Relaxed surfaces of BaScO3 (Pm-3m)

Miller indices refer to the conventional cell with roughly a = 4.2 Å. A slab's termination, or an adsorbate's site, needn't be the most stable one. Unless it was free, the lattice is the bulk crystal's, which may come from another functional.

A (221) slab (16 Ba, 48 O and 16 Sc atoms, net moment 12 μB), relaxed in r2SCAN with the first 30 atoms held:
80
Lattice="9.3409 0 0 -3.7364 11.2091 0 0 0 26.2434" pbc="T T F"
O 6.539 2.18 11.381
Ba 5.605 4.982 11.381
O 4.67 7.784 11.381
Ba 3.736 10.586 11.381
O 4.67 0 12.077
Sc -0.934 2.802 12.077
O 3.736 2.802 12.077
O 2.802 5.605 12.077
Sc -2.802 8.407 12.077
O 1.868 8.407 12.077
Ba 1.868 0.623 12.774
O 0.934 3.425 12.774
Ba 0 6.227 12.774
O -0.934 9.03 12.774
O 8.407 1.245 13.47
Sc 2.802 4.048 13.47
O 7.473 4.048 13.47
O 6.539 6.85 13.47
Sc 0.934 9.652 13.47
O 5.605 9.652 13.47
Ba 5.605 1.868 14.166
O 4.67 4.67 14.166
Ba 3.736 7.473 14.166
O 2.802 10.275 14.166
O 2.802 2.491 14.862
O 1.868 5.293 14.862
Sc 6.539 5.293 14.862
O 0.934 8.095 14.862
O 0 10.898 14.862
Sc 4.67 10.898 14.862
O 1.182 1.949 7.561
O 0.733 3.143 7.554
O -1.236 9.143 7.564
O -1.638 10.355 7.56
Sc 4.914 4.751 8.148
Sc 2.951 10.327 8.15
O 6.762 5.368 8.192
O 4.77 10.935 8.282
Ba 7.447 2.443 8.891
Ba 5.56 8.12 8.891
O 5.72 0.335 9.207
O 4.848 3.197 9.203
O 3.933 5.962 9.199
O 2.919 8.77 9.204
Sc 0.946 0.318 9.407
Sc -0.946 5.909 9.464
O 0.905 6.51 9.86
O 2.766 0.939 9.972
Ba 1.924 3.742 10.247
Ba 0.056 9.374 10.245
O -0.027 1.592 10.533
O -0.944 4.31 10.543
O -1.898 7.194 10.549
O -2.8 9.925 10.539
Sc 4.647 1.544 10.684
Sc 2.758 7.153 10.667
Ba -0.026 3.123 15.324
Ba -1.851 8.73 15.513
O 0.94 0.314 15.612
O -0.951 5.927 15.64
Sc 2.876 0.931 16.205
Sc 0.962 6.58 16.19
O 5.546 6.654 16.211
O 7.458 0.961 16.27
O 6.423 3.835 16.392
O 4.657 9.54 16.708
Ba 1.794 9.94 16.703
Ba 3.695 4.427 16.865
O 2.713 7.292 17.033
O 4.626 1.357 17.184
O 1.791 2.544 17.259
O 1.037 4.67 17.322
Sc 6.426 2.159 17.409
O -0.427 7.427 17.485
Sc 4.54 7.716 17.473
O -1.468 10.618 17.486
Ba 0.01 0.525 18.125
Ba -1.61 5.221 18.275
O 5.301 6.238 18.693
O 7.732 2.529 18.792

A (110) slab (8 Ba, 24 O and 8 Sc atoms, net moment 6 μB), relaxed in r2SCAN with the first 16 atoms held:
40
Lattice="7.2354 0 0 2.4118 6.8216 0 0 0 27.6154" pbc="T T F"
O 0 0 12.331
Ba 2.412 1.705 12.331
Sc 6.03 1.705 12.331
O 4.824 3.411 12.331
Sc 3.618 5.116 12.331
Ba 7.235 5.116 12.331
O 4.824 0.853 13.808
O 7.235 2.558 13.808
O 2.412 4.264 13.808
O 4.824 5.969 13.808
Ba 0 0 15.285
Sc 3.618 0 15.285
O 2.412 1.705 15.285
Sc 1.206 3.411 15.285
Ba 4.824 3.411 15.285
O 7.235 5.116 15.285
O 3.093 4.745 7.689
O 4.142 5.487 7.689
O 2.412 1.705 9.081
O 7.235 5.116 9.081
Sc 1.241 3.436 9.47
Sc 5.994 6.797 9.47
Ba 7.235 0.001 9.647
Ba 4.824 3.41 9.647
O 4.852 0.873 10.648
O 7.207 2.538 10.648
O 2.443 4.285 10.718
O 4.793 5.947 10.718
O 4.849 0.871 16.83
O 7.21 2.54 16.83
O 2.379 4.24 16.834
O 4.857 5.992 16.834
Sc 3.618 5.116 18.041
Ba 2.412 1.705 18.115
Ba 7.235 5.116 18.115
Sc 6.03 1.705 18.332
O 4.766 3.492 18.418
O 2.469 6.74 18.418
O 4.491 0.618 19.261
O 7.568 2.793 19.261
